Relaxed point defects in Li2CdGeO4 (Pmn21)

Each is one defect in a periodic cell, named by the atoms that it adds and removes. Nearby atoms may have rearranged, and its site needn't be the most stable one. Unless it was free, the lattice is the bulk crystal's, which may come from another functional.

O in place of one Ge atom (Cd8Ge7Li16O33, charge -1, atomic moments summing to 0.9 μB), loosely relaxed in r2SCAN:
64
Lattice="6.6562 5.4366 -5.1294 6.6562 -5.4366 -5.1294 -6.6562 5.4366 -5.1294" pbc="T T T"
O 6.649 4.391 -13.561
Li 5.011 3.643 -12.792
Li 8.287 3.643 -12.791
O 1.162 3.546 -11.097
O 3.301 1.179 -11.046
O 10.002 1.178 -11.047
O 3.304 6.517 -11.022
O 6.651 0.806 -10.867
O 5.191 3.656 -10.863
O 8.11 3.656 -10.861
O 1.423 9.116 -10.915
Li 1.616 1.769 -10.269
Li 5.077 1.782 -10.318
Li 8.224 1.782 -10.318
Cd 3.18 4.4 -10.344
Li 1.696 7.295 -10.301
Ge 6.65 4.449 -10.232
Ge -0.004 9.887 -10.205
O 6.649 -1.021 -8.789
O 6.649 4.351 -8.458
O -1.965 1.837 -8.374
O 1.951 1.836 -8.374
O -1.936 7.323 -8.376
O 1.923 7.323 -8.375
O 4.786 1.811 -8.336
O 8.512 1.811 -8.336
Cd -0.006 6.236 -8.152
Li 5.093 -1.772 -8.054
Li 8.206 -1.771 -8.055
O 3.296 4.722 -8.129
O 3.339 -0.744 -8.013
O 9.96 -0.744 -8.015
Ge 3.359 1.013 -7.667
Ge 9.939 1.013 -7.668
Cd -0.007 1.143 -7.71
Li 4.996 3.638 -7.736
Li 8.303 3.639 -7.736
Ge -3.316 6.463 -7.694
Ge 3.303 6.462 -7.695
Cd 6.65 0.787 -7.639
Li -1.757 3.607 -7.576
Li 1.743 3.606 -7.577
O -0.007 4.2 -7.534
O 5.483 -1.891 -5.97
O 3.343 1.082 -5.892
O 5.225 3.679 -5.787
O -1.574 3.522 -5.637
O 1.561 3.523 -5.637
Ge -0.007 4.448 -5.569
O 6.651 -4.681 -5.469
O -0.005 0.747 -5.527
O 6.652 0.989 -5.458
O 6.649 -1.378 -5.304
Cd 3.464 -1.037 -5.214
Li 4.951 1.858 -5.171
Li 5.028 -3.669 -5.14
Li -1.681 1.75 -5.11
Li 1.67 1.75 -5.111
Cd -3.353 4.524 -5.108
Cd 3.343 4.522 -5.109
O -1.894 1.796 -3.203
O 1.882 1.796 -3.203
O 3.348 -0.714 -3
Cd -0.006 0.999 -2.549

O in place of one Ge atom (Cd8Ge7Li16O33, charge -3, atomic moments summing to 0.9 μB), loosely relaxed in r2SCAN:
64
Lattice="6.6562 5.4366 -5.1294 6.6562 -5.4366 -5.1294 -6.6562 5.4366 -5.1294" pbc="T T T"
O 6.669 4.433 -13.523
Li 5.031 3.71 -12.739
Li 8.347 3.695 -12.722
O 2.135 2.859 -11.643
O 9.997 1.148 -11.076
O 3.244 6.475 -10.991
O 6.748 0.794 -10.945
O 1.348 9.071 -10.9
O 3.548 1.005 -10.764
O 5.256 3.642 -10.817
O 8.152 3.742 -10.76
Cd 3.138 4.271 -10.398
Li 8.251 1.824 -10.295
Li 1.779 1.704 -10.227
Li 5.225 1.749 -10.239
Ge 6.652 4.522 -10.192
Li 1.586 7.259 -10.245
Ge -0.021 9.895 -10.165
O 6.808 -0.983 -8.831
Li 5.092 -1.748 -8.424
O 2.007 1.886 -8.375
O 6.619 4.507 -8.418
O 4.915 1.789 -8.284
O 8.44 1.829 -8.273
O -2.019 1.931 -8.281
O -2.055 7.422 -8.25
O 1.899 7.363 -8.329
Li 8.369 -1.875 -8.195
O 3.285 4.735 -8.186
Cd -0.117 6.235 -8.184
O 3.336 -0.734 -8.134
O 10.063 -0.647 -8.129
Ge 3.428 0.999 -7.753
Cd -0.002 1.254 -7.793
Li 5.037 3.648 -7.739
Li 8.217 3.693 -7.681
Ge 3.287 6.472 -7.728
Ge 9.891 1.05 -7.643
Li 1.768 3.634 -7.627
Li -1.793 3.682 -7.52
O -0.017 4.156 -7.55
Cd 6.65 0.602 -7.357
Ge -3.474 6.77 -7.377
O 5.8 -1.716 -6.506
O 3.367 1.158 -5.984
O 5.218 3.721 -5.785
O 1.608 3.512 -5.716
O -0.034 0.773 -5.635
Ge 0.057 4.446 -5.595
O -1.477 3.466 -5.52
O 6.653 -4.651 -5.389
O 5.05 -1.902 -5.391
O 6.588 0.997 -5.277
Li 1.655 1.738 -5.283
Cd -3.379 4.357 -5.245
Cd 3.344 4.531 -5.156
Li -1.689 1.669 -5.144
Li 4.943 1.903 -5.116
Li 4.939 -3.723 -5.034
Cd 3.262 -0.64 -4.792
O 1.868 1.522 -3.484
O -1.905 1.784 -3.249
O 3.305 -0.569 -2.635
Cd 0.026 1.232 -2.45

Li in place of one O atom (Cd8Ge8Li17O31, charge +3), relaxed in r2SCAN:
64
Lattice="6.6562 5.4366 -5.1294 6.6562 -5.4366 -5.1294 -6.6562 5.4366 -5.1294" pbc="T T T"
O 6.586 4.258 -13.594
Li 8.356 3.65 -12.883
Ge 3.328 6.526 -12.767
Li 4.969 3.645 -12.748
O 9.987 1.177 -11.034
O 3.33 6.716 -10.996
O 8.151 3.59 -10.936
O 1.383 3.689 -10.861
O 5.277 3.687 -10.859
O 1.231 8.871 -10.932
O 3.33 1.141 -10.718
O 6.687 0.654 -10.613
Li 8.25 1.723 -10.337
Li 1.427 1.904 -10.35
Li 5.233 1.904 -10.341
Cd 3.33 4.509 -10.323
Ge 6.76 4.463 -10.274
Li 1.507 7.099 -10.26
Ge 3.328 0.896 -8.862
O 6.722 -1.179 -8.462
O 3.328 -0.795 -8.468
O -0.093 4.391 -8.498
O 6.756 4.395 -8.501
O -1.93 1.886 -8.402
O 8.585 1.885 -8.4
O 1.916 7.228 -8.373
O 1.955 1.877 -8.326
O 4.7 1.878 -8.326
O 3.33 4.649 -8.057
O -1.948 7.194 -8.143
O 9.984 -0.676 -7.902
Li 5.17 3.74 -7.856
Li 4.953 -1.784 -7.751
Cd 0.003 0.957 -7.784
Cd 6.651 0.956 -7.778
Li 1.495 3.736 -7.846
Cd 0.038 6.449 -7.672
Ge 3.328 6.415 -7.678
Li 8.342 -1.792 -7.62
Li -1.544 3.625 -7.625
Li 8.203 3.625 -7.626
Ge -3.326 6.351 -7.43
Li 3.345 2.884 -7.076
O 5.166 -1.846 -5.804
O -1.228 3.434 -5.802
O 1.596 3.567 -5.772
O 5.062 3.566 -5.781
O 0.131 0.748 -5.583
O 6.526 0.749 -5.576
O 6.627 -4.784 -5.484
Cd -3.326 3.657 -5.335
Li 5.066 -3.712 -5.208
Ge 6.557 -0.973 -5.141
Li -1.503 1.662 -5.133
Ge 0.102 4.345 -5.104
Ge 6.554 4.342 -5.107
Li 1.483 1.862 -4.899
Li 5.176 1.862 -4.892
Cd 3.33 4.644 -4.945
Cd 3.33 -1.756 -4.673
O -1.917 1.793 -3.245
O 1.949 1.757 -3.01
O 3.329 -0.836 -2.602
Cd -0.039 1.015 -2.545

Li in place of one Ge atom (Cd8Ge7Li17O32, charge -3), loosely relaxed in r2SCAN:
64
Lattice="6.6562 5.4366 -5.1294 6.6562 -5.4366 -5.1294 -6.6562 5.4366 -5.1294" pbc="T T T"
O 6.656 4.485 -13.531
Li 5.035 3.682 -12.762
Li 8.277 3.682 -12.761
O 1.481 3.518 -11.115
O 3.369 1.102 -11.029
O 9.947 1.102 -11.028
O 3.291 6.559 -11.042
O 6.658 0.677 -10.868
O 1.403 9.104 -10.891
O 5.23 3.682 -10.81
O 8.087 3.683 -10.809
Li 5.103 1.789 -10.3
Li 8.212 1.789 -10.3
Li 1.709 1.892 -10.298
Cd 3.165 4.385 -10.305
Li 0.002 4.202 -10.22
Ge 6.658 4.559 -10.221
Li 1.618 7.256 -10.239
Ge 0.001 9.925 -10.172
O 6.656 -1.185 -8.61
O -2.073 1.865 -8.398
O 2.072 1.865 -8.398
O 6.656 4.554 -8.44
O 4.926 1.73 -8.3
O 8.386 1.73 -8.299
O -0.002 3.907 -8.27
O -1.893 7.312 -8.295
O 1.892 7.311 -8.293
O 3.303 -0.73 -8.119
O 10.009 -0.731 -8.121
O 3.357 4.717 -8.067
Cd 0 6.065 -8.112
Cd 0 1.428 -7.854
Li 4.95 -1.81 -7.786
Li 8.36 -1.81 -7.786
Ge 3.429 0.998 -7.685
Ge 9.883 0.997 -7.685
Li -1.737 3.629 -7.726
Li 1.735 3.63 -7.728
Li 5.081 3.643 -7.734
Li 8.232 3.643 -7.734
Ge -3.312 6.466 -7.677
Ge 3.313 6.466 -7.676
Cd 6.656 0.59 -7.323
O 5.176 -1.922 -5.986
O 3.368 1.123 -5.912
O -1.464 3.549 -5.792
O 1.464 3.549 -5.793
O 5.256 3.667 -5.763
O 0.002 0.819 -5.644
O 6.658 -4.646 -5.443
Ge 0 4.406 -5.255
Li 4.948 -3.546 -5.168
Cd 3.496 -1.051 -5.176
O 6.657 0.852 -5.247
Li -1.682 1.753 -5.191
Li 1.684 1.753 -5.191
Cd -3.327 4.443 -5.179
Cd 3.329 4.442 -5.18
Li 5.041 1.821 -5.11
O -1.934 1.8 -3.293
O 1.933 1.8 -3.292
O 3.299 -0.719 -2.938
Cd -0.001 1.281 -2.457

Li in place of one Ge atom (Cd8Ge7Li17O32, charge -2, atomic moments summing to 0.9 μB), loosely relaxed in r2SCAN:
64
Lattice="6.6562 5.4366 -5.1294 6.6562 -5.4366 -5.1294 -6.6562 5.4366 -5.1294" pbc="T T T"
O 6.653 4.438 -13.549
Li 5.022 3.671 -12.781
Li 8.288 3.673 -12.788
O 3.348 1.117 -11.027
O 9.972 1.117 -11.027
O 1.474 3.49 -11.048
O 3.299 6.555 -11.035
O 6.661 0.703 -10.866
O 1.419 9.088 -10.902
O 5.218 3.675 -10.836
O 8.091 3.672 -10.841
Li 1.675 1.825 -10.261
Li 5.081 1.795 -10.313
Li 8.238 1.796 -10.313
Cd 3.205 4.411 -10.276
Li -0.068 4.294 -10.196
Ge 6.658 4.519 -10.228
Li 1.632 7.251 -10.248
Ge 0.004 9.889 -10.193
O 6.646 -1.112 -8.579
O -2.015 1.835 -8.376
O 2.021 1.846 -8.37
O 6.658 4.471 -8.45
O 4.869 1.771 -8.328
O 8.444 1.766 -8.326
O 0.034 3.979 -8.337
O -1.907 7.309 -8.309
O 1.91 7.311 -8.312
O 3.317 -0.731 -8.123
O 9.976 -0.739 -8.087
O 3.354 4.722 -8.063
Cd 0.008 6.147 -8.098
Li 4.978 -1.793 -7.8
Li 8.297 -1.784 -7.77
Cd 0.006 1.268 -7.805
Ge 3.408 0.998 -7.684
Ge 9.908 1 -7.678
Li -1.705 3.625 -7.749
Li 1.732 3.622 -7.699
Li 5.054 3.64 -7.726
Li 8.263 3.64 -7.732
Ge -3.319 6.466 -7.675
Ge 3.324 6.472 -7.676
Cd 6.651 0.765 -7.391
O 5.161 -1.946 -5.978
O 3.356 1.117 -5.91
O -1.431 3.57 -5.812
O 1.458 3.568 -5.771
O 5.241 3.655 -5.768
O 0.006 0.797 -5.593
O 6.66 -4.68 -5.467
O 6.648 0.843 -5.292
Cd 3.462 -1.034 -5.179
Li -1.672 1.77 -5.188
Li 1.682 1.769 -5.165
Cd -3.314 4.437 -5.191
Ge 0.008 4.441 -5.225
Cd 3.331 4.453 -5.163
Li 4.99 -3.593 -5.148
Li 5.018 1.818 -5.118
O -1.92 1.813 -3.283
O 1.913 1.822 -3.249
O 3.313 -0.717 -2.947
Cd -0.013 1.153 -2.505

Cd in place of one O atom (Cd9Ge8Li16O31, charge +4), loosely relaxed in r2SCAN:
64
Lattice="6.6562 5.4366 -5.1294 6.6562 -5.4366 -5.1294 -6.6562 5.4366 -5.1294" pbc="T T T"
O 6.588 4.26 -13.587
Li 8.36 3.661 -12.891
Li 4.967 3.66 -12.726
Ge 3.327 6.578 -12.748
O 9.986 1.229 -11.062
O 8.157 3.613 -10.957
O 3.329 6.763 -10.983
O 1.21 8.881 -10.952
O 3.329 1.171 -10.755
O 1.37 3.727 -10.837
O 5.286 3.726 -10.838
O 6.695 0.678 -10.599
Li 1.414 1.933 -10.397
Li 5.244 1.933 -10.396
Cd 3.328 4.542 -10.375
Li 8.244 1.773 -10.346
Ge 6.785 4.503 -10.29
Li 1.484 7.112 -10.267
Ge 3.328 0.831 -8.969
O 6.72 -1.176 -8.457
O 3.326 -0.834 -8.512
O -0.132 4.442 -8.517
O 6.786 4.442 -8.516
O 1.951 1.813 -8.377
O 4.704 1.813 -8.378
O -1.936 1.907 -8.415
O 8.591 1.907 -8.415
O 1.908 7.243 -8.398
O 3.327 4.679 -8.09
O -1.94 7.221 -8.106
Li 1.476 3.817 -7.985
Li 5.178 3.817 -7.985
Li 4.949 -1.775 -7.762
O 9.983 -0.637 -7.836
Cd -0.034 0.96 -7.788
Cd 6.69 0.96 -7.787
Cd 0.051 6.47 -7.65
Ge 3.328 6.454 -7.703
Li 8.342 -1.777 -7.597
Li -1.551 3.652 -7.643
Li 8.206 3.653 -7.643
Ge -3.328 6.353 -7.458
Cd 3.327 2.689 -6.791
O 5.155 -1.823 -5.828
O -1.21 3.445 -5.823
O 1.614 3.609 -5.707
O 5.043 3.609 -5.71
O 0.154 0.785 -5.602
O 6.503 0.786 -5.601
O 6.62 -4.758 -5.469
Cd -3.328 3.614 -5.365
Li 5.069 -3.663 -5.217
Ge 6.527 -0.934 -5.161
Li -1.483 1.676 -5.138
Ge 0.075 4.375 -5.091
Ge 6.581 4.376 -5.091
Li 1.373 1.919 -4.778
Li 5.283 1.919 -4.777
Cd 3.328 4.81 -4.85
Cd 3.328 -1.712 -4.695
O -1.909 1.806 -3.269
O 1.939 1.783 -2.977
O 3.327 -0.831 -2.613
Cd -0.052 1.034 -2.521

Cd in place of one O atom (Cd9Ge8Li16O31, charge -2), loosely relaxed in r2SCAN:
64
Lattice="6.6562 5.4366 -5.1294 6.6562 -5.4366 -5.1294 -6.6562 5.4366 -5.1294" pbc="T T T"
O 6.727 4.204 -13.704
Li 8.374 3.535 -12.942
Li 5.13 3.684 -12.795
Ge 3.438 6.424 -12.811
O 3.364 1.507 -11.166
O 8.112 2.988 -11.168
O 10.018 0.816 -10.982
O 3.322 6.529 -11.017
O 1.376 3.685 -10.87
O 5.436 3.652 -10.913
O 1.581 8.962 -10.872
O 6.6 0.678 -10.585
Li 1.578 1.882 -10.361
Cd 3.436 4.283 -10.368
Li 1.53 7.068 -10.396
Li 5.096 1.904 -10.293
Ge 7.074 4.245 -10.257
Li 8.396 1.486 -10.208
Li 3.461 7.937 -9.646
O 1.896 1.817 -8.465
O -1.921 1.896 -8.456
O 6.76 3.815 -8.458
O 1.995 7.121 -8.51
O -1.791 7.354 -8.454
O 6.64 -1.063 -8.409
O 4.675 1.788 -8.448
O -0.026 4.467 -8.434
O 8.647 1.75 -8.337
O 3.303 -0.76 -8.187
O 3.336 4.581 -8.142
O 10.067 -0.776 -7.987
Cd 6.641 1.164 -7.826
Li 5 3.566 -7.791
Li 8.268 -1.746 -7.655
Cd 0.032 0.859 -7.685
Ge 3.279 0.982 -7.738
Li 1.606 3.62 -7.744
Li 8.462 3.556 -7.684
Li -1.655 3.683 -7.694
Li 5.01 -1.761 -7.626
Ge 3.317 6.282 -7.619
Cd 0.081 6.623 -7.597
O 3.359 1.116 -5.973
O 5.29 3.529 -5.876
O 1.353 3.615 -5.794
O 6.751 -4.802 -5.65
O 5.163 -1.802 -5.711
O -1.608 3.702 -5.668
O 6.593 0.741 -5.624
Cd -0.968 1.386 -5.276
Cd -3.414 4.926 -5.316
Li 5.016 -3.706 -5.233
Cd 3.138 -1.083 -5.183
Li 5.032 1.745 -5.227
Li 1.713 1.756 -5.225
Ge 6.724 4.334 -5.207
Ge 6.59 -0.953 -5.08
Ge -0.068 4.385 -5.05
Cd 3.361 4.165 -5.044
O 2.007 2.006 -3.364
O -2.029 1.879 -3.084
O 3.364 -0.594 -2.866
Cd 0.082 0.745 -2.798
Ge 3.394 1.187 -2.675

Cd in place of one O atom (Cd9Ge8Li16O31, charge -4), loosely relaxed in r2SCAN:
64
Lattice="6.6562 5.4366 -5.1294 6.6562 -5.4366 -5.1294 -6.6562 5.4366 -5.1294" pbc="T T T"
O 6.62 4.33 -13.768
Li 5.008 3.554 -12.912
Li 8.2 3.618 -12.906
Ge 3.477 6.461 -12.822
O 7.575 2.779 -11.378
O 9.992 1.202 -11.095
O 4.88 3.129 -11.055
O 3.22 0.955 -10.966
O 3.379 6.56 -11.048
O 1.447 9.068 -11.031
O 1.394 3.739 -10.847
O 6.512 0.577 -10.426
Li 1.648 1.872 -10.358
Li 1.65 7.235 -10.424
Ge 6.455 3.764 -10.346
Cd 3.401 4.427 -10.264
Li 4.813 1.511 -10.208
Li 8.328 1.614 -10.208
Ge -0.034 4.582 -10.2
O 6.601 3.267 -8.604
O 1.893 7.215 -8.568
O -1.881 1.93 -8.473
O 1.882 2.016 -8.483
O 4.579 1.679 -8.425
O 8.675 1.711 -8.359
O 0.034 4.497 -8.423
O -1.8 7.137 -8.397
O 6.658 -1.187 -8.33
O 10.133 -0.707 -8.118
O 3.385 4.785 -8.071
O 3.136 -0.692 -8.021
Cd 6.6 1.12 -7.866
Li 8.339 3.582 -7.854
Li 4.931 3.478 -7.774
Cd -0.007 1.049 -7.713
Li -1.606 3.701 -7.728
Li 1.656 3.733 -7.681
Ge 3.303 6.553 -7.747
Li 4.885 -1.607 -7.558
Li 8.397 -1.621 -7.589
Ge 3.138 1.078 -7.638
Ge -3.236 6.423 -7.604
Cd 0.065 6.564 -7.468
O 3.502 1.493 -5.957
O 5.287 3.662 -5.905
O -1.413 3.559 -5.759
O 5.144 -1.621 -5.667
O 1.548 3.812 -5.715
O 6.639 -4.618 -5.629
O 6.695 0.829 -5.636
Ge 6.702 4.505 -5.258
Li 4.963 -3.465 -5.233
Cd 0.532 0.599 -5.219
Li 5.138 1.856 -5.167
Cd 3.501 4.603 -5.206
Cd 2.971 -0.811 -5.145
Li -1.758 1.859 -5.064
Cd -3.325 4.346 -5.079
Ge 0.003 4.285 -4.977
Li 2.227 2.256 -4.885
O -2.045 2.129 -3.194
O 2.205 2.136 -3.015
O 3.414 -0.759 -2.813
Cd 0.054 1.146 -2.734

Cd in place of one O atom (Cd9Ge8Li16O31, charge +3, atomic moments summing to 0.7 μB), loosely relaxed in r2SCAN:
64
Lattice="6.6562 5.4366 -5.1294 6.6562 -5.4366 -5.1294 -6.6562 5.4366 -5.1294" pbc="T T T"
O 6.602 4.217 -13.588
Li 8.285 3.647 -12.861
Li 4.93 3.616 -12.843
O 9.935 1.421 -11.157
O 3.251 6.408 -11.112
O 3.288 1.017 -11.005
O 1.331 8.985 -10.971
O 1.425 3.494 -10.927
O 5.154 3.626 -10.906
O 8.036 3.673 -10.922
O 6.637 0.714 -10.734
Li 1.614 7.166 -10.382
Li 4.953 1.723 -10.288
Li 8.229 1.809 -10.323
Ge 0.016 4.351 -10.268
Li 1.678 1.732 -10.239
Ge 6.584 4.329 -10.197
Cd 3.24 4.386 -10.184
O 6.624 -1.131 -8.491
O -0.025 4.272 -8.493
O 1.86 7.329 -8.483
O -1.993 1.793 -8.365
O 8.51 1.786 -8.419
O 6.588 4.432 -8.441
O -2.021 7.205 -8.385
O 9.935 -0.807 -8.292
O 4.715 1.843 -8.341
O 1.867 1.809 -8.231
O 3.302 -0.754 -8.066
Cd -0.083 0.945 -8.09
O 3.271 4.784 -7.981
Li 4.977 -1.787 -7.758
Ge 9.901 0.91 -7.755
Cd -0.02 6.418 -7.831
Ge 3.285 6.572 -7.789
Li 8.273 -1.786 -7.721
Ge 3.336 0.973 -7.667
Cd 6.626 0.964 -7.747
Li -1.688 3.595 -7.718
Li 4.91 3.645 -7.669
Li 8.294 3.59 -7.735
Li 1.618 3.661 -7.694
Ge -3.359 6.295 -7.629
O 5.276 -1.897 -5.855
O 3.322 1.064 -5.859
O -1.434 3.563 -5.802
O 5.082 3.529 -5.711
O 1.432 3.582 -5.718
O 6.681 0.65 -5.551
O 6.576 -4.791 -5.412
Cd 1.149 1.436 -5.397
Cd 3.291 4.81 -5.411
Li 4.944 -3.613 -5.158
Cd 3.387 -1.167 -5.161
Li 5.134 1.641 -5.219
Li -1.981 1.885 -5.217
Cd -3.408 4.337 -5.14
Ge 6.57 4.297 -5.108
Ge -0.046 4.437 -5.125
Li 3.294 2.58 -4.37
O -1.895 1.832 -3.354
O 1.89 1.742 -3.243
O 3.287 -0.845 -2.96
Cd -0.077 1.104 -2.41

Cd in place of one O atom (Cd9Ge8Li16O31, charge +1, atomic moments summing to 0.6 μB), loosely relaxed in r2SCAN:
64
Lattice="6.6562 5.4366 -5.1294 6.6562 -5.4366 -5.1294 -6.6562 5.4366 -5.1294" pbc="T T T"
O 6.597 4.155 -13.619
Li 4.938 3.608 -12.812
Li 8.259 3.647 -12.801
O 9.953 1.413 -11.155
O 3.276 6.413 -11.103
O 3.305 1.026 -11.015
O 1.359 8.977 -10.967
O 1.414 3.547 -10.924
O 5.201 3.623 -10.892
O 7.99 3.591 -10.887
O 6.645 0.726 -10.739
Li 1.642 7.169 -10.372
Li 1.644 1.742 -10.288
Li 4.982 1.774 -10.281
Li 8.224 1.824 -10.3
Cd 3.294 4.348 -10.197
Ge 0.01 4.393 -10.246
Ge 6.605 4.487 -10.175
O 6.617 -1.101 -8.488
O -0.021 4.337 -8.471
O 1.877 7.341 -8.478
O 8.526 1.749 -8.403
O -2.003 1.799 -8.422
O 1.936 1.879 -8.377
O 6.577 4.229 -8.384
O -2.038 7.212 -8.405
O 9.938 -0.822 -8.26
O 4.726 1.809 -8.343
O 3.291 -0.751 -8.038
O 3.276 4.79 -7.987
Cd -0.063 0.903 -7.934
Cd -0.026 6.495 -7.818
Ge 3.3 6.574 -7.787
Li 4.99 -1.783 -7.732
Li 8.253 -1.804 -7.717
Ge 9.938 0.905 -7.749
Ge 3.302 0.998 -7.683
Cd 6.628 1.006 -7.74
Li -1.68 3.585 -7.727
Li 4.912 3.6 -7.678
Li 8.292 3.558 -7.743
Li 1.616 3.655 -7.694
Ge -3.375 6.3 -7.639
O 3.296 1.094 -5.879
O 5.256 -1.844 -5.82
O -1.443 3.596 -5.793
O 5.081 3.523 -5.722
O 1.448 3.611 -5.695
O 6.578 -4.809 -5.451
O 6.679 0.691 -5.536
Cd 0.984 1.42 -5.476
Cd 3.317 4.81 -5.379
Li 4.99 -3.602 -5.174
Cd 3.302 -1.16 -5.199
Li 5.098 1.647 -5.23
Li -1.899 1.854 -5.229
Ge 6.578 4.287 -5.124
Cd -3.406 4.355 -5.11
Ge -0.041 4.455 -5.124
Li 3.216 2.523 -4.415
O -1.889 1.852 -3.341
O 1.879 1.752 -3.225
O 3.291 -0.84 -2.974
Cd -0.075 0.907 -2.511

Cd in place of one Ge atom (Cd9Ge7Li16O32, charge -2), loosely relaxed in r2SCAN:
64
Lattice="6.6562 5.4366 -5.1294 6.6562 -5.4366 -5.1294 -6.6562 5.4366 -5.1294" pbc="T T T"
O 6.655 4.341 -13.58
Li 4.992 3.676 -12.79
Li 8.32 3.676 -12.79
O 1.682 3.353 -11.156
O 3.4 1.044 -11.036
O 9.916 1.045 -11.035
O 3.321 6.563 -11.046
O 5.244 3.636 -10.867
O 8.072 3.638 -10.866
O 1.422 9.095 -10.946
O 6.658 0.732 -10.741
Li 1.759 1.76 -10.283
Li 5.052 1.786 -10.294
Li 8.262 1.786 -10.294
Cd 3.263 4.411 -10.302
Li 1.667 7.277 -10.273
Cd 0.001 4.256 -10.197
Ge 6.657 4.488 -10.228
Ge 0.001 9.861 -10.226
O 6.656 -1.086 -8.533
O 6.656 4.455 -8.452
O -1.956 1.871 -8.36
O 1.955 1.871 -8.36
O 4.805 1.822 -8.348
O 8.506 1.822 -8.347
O -1.95 7.343 -8.337
O 1.948 7.343 -8.337
O 3.285 -0.697 -8.122
O 10.027 -0.697 -8.122
O 3.329 4.706 -8.087
O 0 4.245 -8.04
Cd 0 6.391 -7.936
Li 4.947 -1.805 -7.829
Li 8.364 -1.805 -7.83
Cd 0 1.114 -7.816
Ge 3.362 1.031 -7.69
Ge 9.95 1.031 -7.69
Li 5.021 3.67 -7.748
Li 8.292 3.67 -7.748
Ge -3.327 6.449 -7.68
Ge 3.326 6.448 -7.68
Li -1.689 3.655 -7.641
Li 1.688 3.654 -7.641
Cd 6.656 0.897 -7.526
O 4.978 -2.083 -6.026
O 3.338 1.126 -5.917
O 5.236 3.658 -5.817
O -1.444 3.547 -5.715
O 1.446 3.547 -5.715
O 0.002 0.759 -5.611
O 6.658 -4.692 -5.432
O 6.658 1.02 -5.386
Li 4.899 -3.677 -5.153
Cd 3.397 -1.025 -5.173
Li -1.651 1.745 -5.174
Li 1.653 1.744 -5.174
Cd -3.324 4.401 -5.167
Ge 0.001 4.44 -5.196
Cd 3.327 4.402 -5.168
Li 4.991 1.841 -5.143
O -1.906 1.764 -3.287
O 1.904 1.763 -3.286
O 3.327 -0.731 -2.958
Cd -0.001 1.158 -2.475

Cd in place of one Ge atom (Cd9Ge7Li16O32, charge -1, atomic moments summing to 0.9 μB), loosely relaxed in r2SCAN:
64
Lattice="6.6562 5.4366 -5.1294 6.6562 -5.4366 -5.1294 -6.6562 5.4366 -5.1294" pbc="T T T"
O 6.649 4.306 -13.593
Li 4.979 3.672 -12.804
Li 8.323 3.671 -12.816
O 1.624 3.343 -11.081
O 3.384 1.039 -11.04
O 9.955 1.091 -11.046
O 3.318 6.555 -11.036
O 1.418 9.062 -10.95
O 5.236 3.623 -10.883
O 8.067 3.621 -10.89
O 6.667 0.748 -10.698
Li 1.741 1.707 -10.264
Li 5.034 1.783 -10.287
Li 8.283 1.793 -10.286
Cd 3.279 4.403 -10.297
Li 1.661 7.258 -10.267
Cd -0.029 4.319 -10.198
Ge 6.654 4.465 -10.234
Ge -0.002 9.84 -10.239
O 6.651 -1.077 -8.498
O 6.657 4.41 -8.459
O 4.777 1.832 -8.353
O -1.929 1.865 -8.353
O 1.944 7.333 -8.35
O 8.531 1.829 -8.349
O 1.932 1.86 -8.347
O -1.954 7.337 -8.34
O 3.292 -0.708 -8.133
O 10.004 -0.703 -8.093
O 0.069 4.332 -8.092
O 3.332 4.713 -8.09
Li 4.948 -1.801 -7.863
Li 8.336 -1.811 -7.799
Cd 0.004 1.039 -7.794
Li 8.307 3.666 -7.753
Cd -0.005 6.493 -7.838
Ge 3.347 1.02 -7.693
Ge 9.966 1.033 -7.68
Li -1.661 3.664 -7.668
Li 5.008 3.664 -7.745
Ge -3.329 6.439 -7.684
Ge 3.333 6.456 -7.694
Cd 6.651 0.963 -7.583
Li 1.723 3.645 -7.62
O 5.023 -2.054 -6.04
O 3.324 1.104 -5.919
O -1.408 3.574 -5.75
O 5.219 3.65 -5.816
O 1.454 3.575 -5.704
O 0.003 0.744 -5.589
O 6.661 -4.714 -5.451
O 6.599 1.014 -5.413
Li 4.951 -3.694 -5.151
Cd 3.367 -1.028 -5.198
Li -1.64 1.755 -5.185
Li 1.65 1.756 -5.163
Cd -3.321 4.383 -5.186
Cd 3.333 4.447 -5.152
Ge 0.016 4.454 -5.153
Li 4.941 1.854 -5.138
O -1.903 1.783 -3.293
O 1.898 1.773 -3.261
O 3.35 -0.737 -2.982
Cd -0.009 1.1 -2.506

Ge in place of one O atom (Cd8Ge9Li16O31, charge +2), loosely relaxed in r2SCAN:
64
Lattice="6.6562 5.4366 -5.1294 6.6562 -5.4366 -5.1294 -6.6562 5.4366 -5.1294" pbc="T T T"
O 6.641 4.027 -13.67
Li 4.919 3.586 -12.898
Li 8.394 3.564 -12.895
Ge 3.408 6.575 -12.781
O 3.31 0.996 -11.038
O 10.026 1.038 -11.009
O 5.242 3.508 -10.978
O 8.058 3.568 -10.985
O 3.388 6.779 -11.012
O 1.38 8.971 -10.975
O 1.5 3.658 -10.604
O 6.693 0.896 -10.492
Cd 3.501 4.653 -10.456
Li 1.623 1.648 -10.349
Li 8.411 1.827 -10.273
Li 4.922 1.752 -10.233
Ge 6.638 4.3 -10.227
Ge -0.012 4.499 -10.209
Li 1.652 7.224 -10.217
Li 2.02 3.517 -8.647
O 1.883 1.649 -8.458
O 6.606 4.206 -8.458
O 8.672 1.918 -8.384
O -1.971 7.226 -8.358
O 4.709 1.849 -8.334
O -0.103 4.425 -8.347
O 1.921 7.206 -8.321
O 6.69 -0.936 -8.247
O -1.727 1.949 -8.206
O 3.372 4.715 -8.197
O 3.37 -0.796 -8.075
O 10.053 -0.62 -7.984
Li -2.024 3.831 -8.035
Cd 0.067 0.554 -7.77
Li 5.05 -1.781 -7.655
Ge 3.329 0.958 -7.707
Cd 6.69 1.263 -7.675
Li 4.896 3.638 -7.706
Li 8.296 3.672 -7.735
Ge 3.356 6.418 -7.656
Cd -0.033 6.703 -7.553
Li 8.318 -1.725 -7.519
Ge 0.078 3.097 -6.993
O 3.231 1.123 -5.934
O 5.075 3.583 -5.781
O 5.262 -1.849 -5.67
O -1.158 3.766 -5.738
O 6.624 -4.818 -5.483
O -0.051 0.621 -5.488
O 6.637 0.777 -5.46
Cd 3.288 -1.01 -5.3
Cd -3.332 4.335 -5.16
Ge 6.581 4.294 -5.178
Li 5.048 -3.702 -5.119
Li 4.904 1.772 -5.141
Cd 3.112 4.371 -5.13
Li 1.632 1.538 -5.019
Li -1.601 1.808 -5.033
Ge 0.363 4.65 -4.855
O -1.882 1.852 -3.161
O 3.119 -0.661 -3.088
O 1.825 1.927 -3.141
Cd -0.03 0.885 -2.574
Ge 3.248 1.031 -2.548
